Relaxed surfaces of VMn2B4 (Immm)

Miller indices refer to the conventional cell with roughly a = 3.0 Å, b = 3.0 Å, c = 12.7 Å. A slab's termination, or an adsorbate's site, needn't be the most stable one. Unless it was free, the lattice is the bulk crystal's, which may come from another functional.

A (112) slab (24 B, 12 Mn and 6 V atoms, net moment 28.7 μB), relaxed in r2SCAN:
42
Lattice="4.2282 0 0 -0.0474 6.7221 0 0 0 25.4602" pbc="T T F"
B 1.105 1.418 7.348
Mn 3.161 1.924 7.425
B 0.014 5.202 7.469
B 0.033 0.129 7.755
V 2.091 6.064 7.812
Mn 1.051 3.449 8.004
B 3.16 4.035 8.013
B 3.259 0.69 9.248
B 2.162 4.566 9.42
Mn 1.116 1.261 9.469
V 0.05 5.388 9.739
Mn 3.241 2.799 9.977
B 2.16 6.207 9.982
B 1.129 3.342 10.152
B 1.182 0.05 11.293
Mn 3.29 0.598 11.464
B 0.092 3.907 11.454
V 2.209 4.73 11.731
Mn 1.175 2.14 11.986
B 0.096 5.546 11.995
B 3.289 2.676 12.162
B 3.29 6.116 13.298
B 2.255 3.247 13.465
Mn 1.176 6.652 13.474
V 0.142 4.062 13.729
Mn 3.336 1.472 13.996
B 2.259 4.885 14.007
B 1.217 2.02 14.167
B 1.222 5.45 15.309
B 0.191 2.585 15.478
Mn 3.339 5.994 15.483
V 2.301 3.405 15.721
Mn 1.283 0.809 15.991
B 0.189 4.226 16.041
B 3.368 1.38 16.212
B 3.419 4.758 17.447
Mn 1.3 5.344 17.456
V 0.26 2.728 17.649
B 2.366 1.941 17.705
Mn 3.465 0.147 18.036
B 2.337 3.59 17.992
B 1.294 0.652 18.112

A (001) slab (8 B, 4 Mn and 2 V atoms, net moment 11.6 μB), relaxed in r2SCAN:
14
Lattice="2.9561 0 0 0 3.0231 0 0 0 25.6951" pbc="T T F"
Mn 1.478 0 7.23
B 0 1.512 7.879
B 1.478 1.512 8.799
V 0 0 9.671
B 1.478 1.512 10.532
B 0 1.512 11.48
Mn 1.478 0 12.026
Mn 0 1.512 13.669
B 1.478 0 14.215
B 0 0 15.164
V 1.478 1.512 16.024
B 0 0 16.896
B 1.478 0 17.816
Mn 0 1.512 18.465

A (110) slab (40 B, 20 Mn and 10 V atoms, net moment 48.6 μB), relaxed in r2SCAN:
70
Lattice="4.2282 0 0 0 12.7624 0 0 0 25.1279" pbc="T T F"
B 2.127 0.825 7.338
B 2.127 11.937 7.338
V 4.203 0 7.487
B 1.051 1.792 8.227
B 1.051 10.97 8.227
Mn 1.038 3.977 8.287
Mn 1.038 8.785 8.287
Mn 3.167 2.354 8.399
B 3.216 4.481 8.372
B 3.216 8.282 8.372
Mn 3.167 10.408 8.399
B 2.142 5.528 9.205
B 2.142 7.234 9.205
B 0.051 0.869 9.436
V 0.013 6.381 9.377
B 0.051 11.893 9.436
V 2.161 0 9.483
Mn 3.224 3.988 10.446
B 1.138 4.59 10.398
B 1.138 8.172 10.398
Mn 3.224 8.774 10.446
B 3.241 1.808 10.49
Mn 1.131 2.373 10.474
Mn 1.131 10.389 10.474
B 3.241 10.954 10.49
B 0.086 5.519 11.446
V 2.21 6.381 11.441
B 0.086 7.243 11.446
V 0.094 0 11.566
B 2.208 0.862 11.56
B 2.208 11.901 11.56
Mn 1.173 4.005 12.535
B 3.296 4.575 12.535
B 3.296 8.187 12.535
Mn 1.173 8.758 12.535
B 1.169 1.806 12.593
Mn 3.293 2.377 12.593
Mn 3.293 10.386 12.593
B 1.169 10.957 12.593
B 2.257 5.52 13.568
V 0.143 6.381 13.562
B 2.257 7.243 13.568
V 2.255 0 13.687
B 0.151 0.862 13.682
B 0.151 11.901 13.682
B 1.224 4.573 14.637
B 1.224 8.19 14.637
B 3.327 1.791 14.73
Mn 1.241 2.393 14.682
Mn 3.335 4.008 14.654
Mn 3.335 8.754 14.654
Mn 1.241 10.37 14.682
B 3.327 10.971 14.73
V 2.304 6.381 15.645
B 0.186 5.512 15.692
B 0.186 7.25 15.692
V 0.224 0 15.751
B 2.323 0.853 15.923
B 2.323 11.91 15.923
Mn 1.298 4.027 16.729
Mn 1.298 8.735 16.729
B 1.249 1.901 16.756
Mn 3.428 2.404 16.84
Mn 3.428 10.359 16.84
B 1.249 10.862 16.756
B 3.415 4.589 16.901
B 3.415 8.173 16.901
V 0.262 6.381 17.641
B 2.338 5.556 17.789
B 2.338 7.206 17.789

A (015) slab (24 B, 12 Mn and 6 V atoms, net moment 31.3 μB), relaxed in r2SCAN:
42
Lattice="2.9561 0 0 1.4781 9.8914 0 0 0 25.1269" pbc="T T F"
B 1.478 3.054 7.388
B 2.956 6.905 7.375
Mn 1.478 0.835 7.502
B 2.956 2.4 7.826
V 2.956 4.631 7.795
B 1.478 6.267 7.795
Mn 1.478 8.393 7.822
B 2.956 9.224 9.208
B 1.478 5.246 9.309
Mn 1.478 3.097 9.524
Mn 2.956 0.88 9.739
V 2.956 6.925 9.678
B 2.956 4.62 10.039
B 1.478 8.634 9.957
B 1.478 1.663 11.17
B 1.478 7.533 11.282
Mn 1.478 5.399 11.456
V 2.956 9.243 11.595
Mn 2.956 3.179 11.722
B 2.956 1.055 11.895
B 2.956 6.92 12.001
B 1.478 3.978 13.126
B 1.478 9.843 13.232
Mn 1.478 7.719 13.405
V 1.478 1.655 13.532
Mn 2.956 5.499 13.671
B 2.956 3.365 13.845
B 2.956 9.235 13.957
B 1.478 6.277 15.088
B 2.956 2.264 15.17
Mn 2.956 0.126 15.388
V 1.478 3.973 15.449
Mn 2.956 7.801 15.603
B 2.956 5.652 15.818
B 1.478 1.674 15.919
Mn 2.956 2.505 17.305
B 2.956 4.631 17.332
V 1.478 6.267 17.332
B 1.478 8.498 17.301
Mn 1.478 0.172 17.625
B 2.956 7.844 17.739
B 1.478 3.992 17.751
